Relaxed surfaces of ReNb5Ni2B6 (Amm2)

Miller indices refer to the conventional cell with roughly a = 10.9 Å, b = 3.2 Å, c = 8.6 Å. A slab's termination, or an adsorbate's site, needn't be the most stable one. Unless it was free, the lattice is the bulk crystal's, which may come from another functional.

A (013) slab (30 B, 25 Nb, 10 Ni and 5 Re atoms), relaxed in r2SCAN with the first 18 atoms held:
70
Lattice="6.4994 0 0 0 10.9583 0 0 0 24.4154" pbc="T T F"
B 3.998 3.894 10.574
B 3.998 7.064 10.574
B 4.987 1.554 11.691
B 4.987 9.404 11.691
Nb 0.867 1.564 11.931
Nb 0.867 9.395 11.931
B 0.892 5.479 11.96
Re 3.291 0 12.223
Ni 3.285 2.677 12.216
Nb 3.284 5.479 12.214
Ni 3.285 8.282 12.216
B 5.666 0 12.457
Nb 5.693 3.882 12.488
Nb 5.693 7.077 12.488
B 1.569 3.894 12.724
B 1.569 7.064 12.724
B 2.559 1.554 13.842
B 2.559 9.404 13.842
B 3.867 0 7.479
B 3.326 1.615 7.453
B 3.326 9.343 7.453
Nb 5.648 1.501 7.751
B 5.716 5.479 7.792
Nb 5.648 9.457 7.751
Ni 1.587 2.633 7.952
Nb 1.605 5.479 7.964
Ni 1.587 8.326 7.952
Re 1.712 0 8.126
Nb 4.03 3.879 8.152
B 6.414 3.926 8.241
B 6.414 7.032 8.241
Nb 4.03 7.079 8.152
B 0.893 1.535 9.565
B 0.893 9.423 9.565
Nb 3.311 1.54 9.81
B 3.313 5.479 9.786
Nb 3.311 9.419 9.81
Ni 5.713 2.697 10.045
Ni 5.713 8.261 10.045
Re 5.693 0 10.114
Nb 5.699 5.479 10.1
B 1.581 0 10.328
Nb 1.615 3.883 10.295
Nb 1.615 7.075 10.295
Nb 4.95 1.574 14.098
B 4.985 5.479 14.128
Nb 4.95 9.385 14.098
Re 0.911 0 14.291
Ni 0.835 2.692 14.416
Nb 0.868 5.479 14.409
Ni 0.835 8.267 14.416
B 3.212 0 14.581
Nb 3.259 3.917 14.611
Nb 3.259 7.041 14.611
B 5.638 3.913 14.878
B 5.638 7.045 14.878
Re 5 0 16.183
B 0.129 1.531 16.204
Nb 2.54 1.547 16.228
B 0.129 9.427 16.204
Nb 2.54 9.411 16.228
Ni 4.944 2.728 16.477
B 2.521 5.479 16.451
Nb 4.921 5.479 16.492
Ni 4.944 8.23 16.477
B 0.778 0 16.609
Nb 0.842 3.867 16.795
Nb 0.842 7.092 16.795
B 3.163 3.807 16.879
B 3.163 7.151 16.879

A (100) slab (6 B, 5 Nb, 2 Ni and 1 Re atoms), relaxed in r2SCAN with the first 7 atoms held:
14
Lattice="3.2439 0 0 1.622 4.3088 0 0 0 24.5334" pbc="T T F"
Re 3.244 0.01 10.067
B 1.622 1.76 10.067
B 1.622 0.737 11.621
Nb 3.244 2.493 11.631
Ni 3.244 0.002 12.743
Nb 1.622 1.802 13.948
B 3.244 3.553 13.961
Ni 3.244 0.074 7.509
B 1.622 0.751 8.513
Nb 3.244 2.536 8.525
B 3.244 2.514 15.506
Nb 3.244 0.016 15.578
B 3.244 3.477 17.014
Nb 1.622 1.857 17.088

A (001) slab (18 B, 15 Nb, 6 Ni and 3 Re atoms), relaxed in r2SCAN with the first 14 atoms held:
42
Lattice="3.2439 0 0 0 10.9583 0 0 0 26.6826" pbc="T T F"
B 1.622 0 11.699
Nb 1.622 3.882 11.74
Nb 1.622 7.077 11.74
Nb 0 1.564 12.432
Nb 0 9.395 12.432
B 0 5.479 12.47
B 0 3.894 13.491
B 0 7.064 13.491
Ni 1.622 2.677 14.249
Nb 1.622 5.479 14.246
Ni 1.622 8.282 14.249
Re 1.622 0 14.257
B 0 1.554 14.984
B 0 9.404 14.984
Nb 0 3.953 7.435
Nb 0 7.006 7.435
B 0 0 7.727
Nb 1.622 1.549 8.097
Nb 1.622 9.41 8.097
B 1.622 5.479 8.228
B 1.622 3.895 9.132
B 1.622 7.063 9.132
Ni 0 2.69 9.903
Nb 0 5.479 9.944
Ni 0 8.268 9.903
Re 0 0 10.016
B 1.622 1.552 10.65
B 1.622 9.407 10.65
B 0 0 16.028
Nb 0 3.898 16.091
Nb 0 7.06 16.091
Nb 1.622 1.596 16.703
Nb 1.622 9.362 16.703
B 1.622 5.479 16.84
B 1.622 3.921 17.85
B 1.622 7.037 17.85
Re 0 0 18.481
Nb 0 5.479 18.54
Ni 0 2.626 18.628
Ni 0 8.332 18.628
B 1.622 1.446 19.047
B 1.622 9.512 19.047

A (113) slab (30 B, 25 Nb, 10 Ni and 5 Re atoms), relaxed in r2SCAN with the first 27 atoms held:
70
Lattice="6.4994 0 0 2.4286 11.1673 0 0 0 25.0433" pbc="T T F"
B 0.916 0.384 10.591
B 6.426 6.006 10.556
Nb 3.295 0.347 10.828
Re 8.148 9.923 10.813
B 4.024 9.878 11.044
Ni 5.714 1.384 11.322
B 3.321 4.183 11.611
Nb 1.622 2.514 11.822
Nb 5.712 4.134 11.86
B 3.998 2.48 12.056
B 7.416 8.086 12.103
Nb 3.295 8.031 12.336
Nb 1.622 5.649 12.437
Ni 5.714 6.884 12.402
B 3.998 5.592 12.666
B 7.416 11.137 12.701
Re 5.72 9.509 12.924
Nb 3.295 11.1 12.939
B 8.094 9.464 13.154
Ni 3.285 0.97 13.433
B 0.892 3.769 13.721
Nb 5.693 2.1 13.932
Nb 3.284 3.72 13.97
B 1.569 2.066 14.166
B 4.987 7.672 14.213
Nb 7.366 7.617 14.447
Ni 3.285 6.47 14.512
Nb 6.506 3.446 7.64
B 1.664 4.986 7.553
Nb 4.042 4.995 7.721
B 2.316 3.45 7.942
B 5.765 8.817 7.914
Nb 6.457 6.486 8.198
Ni 4.018 7.73 8.233
Nb 8.082 8.887 8.22
B 6.302 10.399 8.207
B 2.327 6.448 8.282
B 3.327 0.791 8.518
Nb 5.678 0.648 8.794
Re 4.128 10.311 8.883
Ni 1.645 1.815 9.042
B 5.737 4.604 9.491
Nb 4.04 2.908 9.607
Nb 1.624 4.567 9.837
B 6.428 2.89 9.911
B 3.334 8.522 10.017
Nb 4.052 6.076 10.295
Ni 1.653 7.29 10.27
Nb 5.757 8.473 10.256
Nb 5.682 5.215 14.498
B 1.566 5.158 14.765
B 4.95 10.753 14.831
Re 3.337 9.12 14.927
Nb 7.37 10.702 15.048
B 5.643 9.059 15.21
Ni 0.801 0.598 15.733
Nb 3.248 1.719 16.018
B 4.944 3.384 15.972
Nb 0.851 3.32 16.059
B 5.529 1.704 16.214
B 2.582 7.208 16.542
Nb 4.996 7.234 16.545
Ni 7.383 6.013 16.561
Nb 3.273 4.839 16.655
B 5.587 4.912 16.742
Re 7.436 8.7 16.781
B 2.617 10.163 16.927
Nb 5.031 10.203 17.09
B 3.23 8.633 17.21
Ni 5.16 0.173 17.41

A (311) slab (30 B, 25 Nb, 10 Ni and 5 Re atoms), relaxed in r2SCAN with the first 22 atoms held:
70
Lattice="4.6039 0 0 -1.1755 14.2491 0 0 0 26.2032" pbc="T T F"
Nb 1.191 4.723 11.111
Re 3.471 6.485 11.438
B 0.118 8.487 11.461
B 3.579 4.156 11.809
Ni 2.32 2.488 12.06
B 1.04 0.752 12.244
B 3.325 10.622 12.552
Nb -0.001 12.641 12.602
Nb 3.433 0.185 12.944
B -0.067 5.12 13.08
Nb 1.191 7.128 13.11
Ni 3.463 8.545 13.147
Nb 1.115 10.037 13.237
B 2.369 12.071 13.289
Nb 0.048 2.782 13.446
Re 2.328 4.544 13.773
B 3.579 6.546 13.796
B 2.436 2.215 14.144
Ni 1.177 0.547 14.394
B 3.325 13.06 14.579
B 2.183 8.681 14.887
Nb 3.46 10.701 14.937
Ni -0.077 6.248 7.545
B 3.29 4.615 7.647
B 2.27 0.224 8.011
Nb 3.456 2.279 7.954
Nb 1.095 4.088 8.264
B 1.279 1.69 8.527
B 2.315 8.962 8.525
Nb 3.535 10.949 8.504
Ni 1.143 12.452 8.536
Nb 3.41 13.89 8.534
Nb 2.365 6.662 8.801
B 1.306 10.343 8.942
Re 0.029 8.424 9.235
B 0.135 6.104 9.502
Ni 3.458 4.415 9.756
B 2.177 2.695 9.881
B -0.145 12.574 10.214
Nb 2.332 0.342 10.302
Nb -0.023 2.121 10.556
B 1.108 7.058 10.769
Nb 2.338 9.082 10.842
Ni 0.019 10.522 10.816
Nb 2.257 11.964 10.867
B -1.089 14.008 10.925
Nb 1.125 12.499 15.302
B 3.404 3.191 15.421
Nb 0.053 5.21 15.473
Ni 2.31 6.599 15.514
Nb -0.04 8.094 15.559
B 1.206 10.144 15.653
Nb 3.549 0.864 15.781
Re 1.215 2.634 16.022
B 2.452 4.609 16.115
B 1.346 0.261 16.445
Ni 3.476 12.812 16.652
B 2.151 11.093 16.966
Nb 2.299 8.755 17.248
B 0.977 6.769 17.405
Nb -0.076 10.589 17.661
Nb 3.553 3.28 17.773
Ni 1.211 4.675 17.762
Nb 3.391 6.171 17.916
B 0.006 8.195 17.876
B 2.324 1.295 18.043
Re 0.118 0.759 18.124
Nb 1.311 13.212 18.13
B 1.26 2.676 18.311
B -0.879 12.907 18.646

A (102) slab (18 B, 15 Nb, 6 Ni and 3 Re atoms), relaxed in r2SCAN with the first 14 atoms held:
42
Lattice="3.2439 0 0 1.622 11.775 0 0 0 25.9211" pbc="T T F"
Nb 1.622 1.034 11.4
Ni 3.244 5.645 11.539
Nb 1.622 10.398 11.604
Re 3.244 3.157 12.527
B 1.622 4.869 12.634
Nb 1.622 7.425 12.773
B 3.244 9.179 12.868
B 3.244 11.028 13.239
Ni 3.244 0.663 13.498
B 1.622 1.977 13.771
B 1.622 3.798 14.155
Nb 3.244 5.521 14.265
B 3.244 8.077 14.399
Nb 1.622 9.829 14.521
Nb 1.622 11.265 7.517
Nb 3.244 8.909 7.606
Ni 1.622 3.943 7.654
B 3.244 3.198 8.565
Re 1.622 1.503 8.659
Nb 3.244 5.88 8.694
B 1.622 7.648 8.856
B 1.622 9.446 9.21
Ni 3.244 10.798 9.516
B 3.244 0.363 9.799
B 3.244 2.242 10.158
Nb 1.622 3.987 10.239
B 1.622 6.494 10.318
Nb 3.244 8.249 10.508
Nb 3.244 2.596 15.425
Ni 1.622 7.251 15.536
Nb 1.622 0.205 15.636
Re 1.622 4.721 16.498
B 3.244 6.52 16.601
Nb 3.244 9.005 16.825
B 1.622 10.799 16.859
B 3.244 0.843 17.318
Ni 1.622 2.252 17.519
B 3.244 3.644 17.583
B 3.244 5.362 18.005
Nb 1.622 6.995 18.202
B 1.622 9.732 18.275
Nb 3.244 11.329 18.486
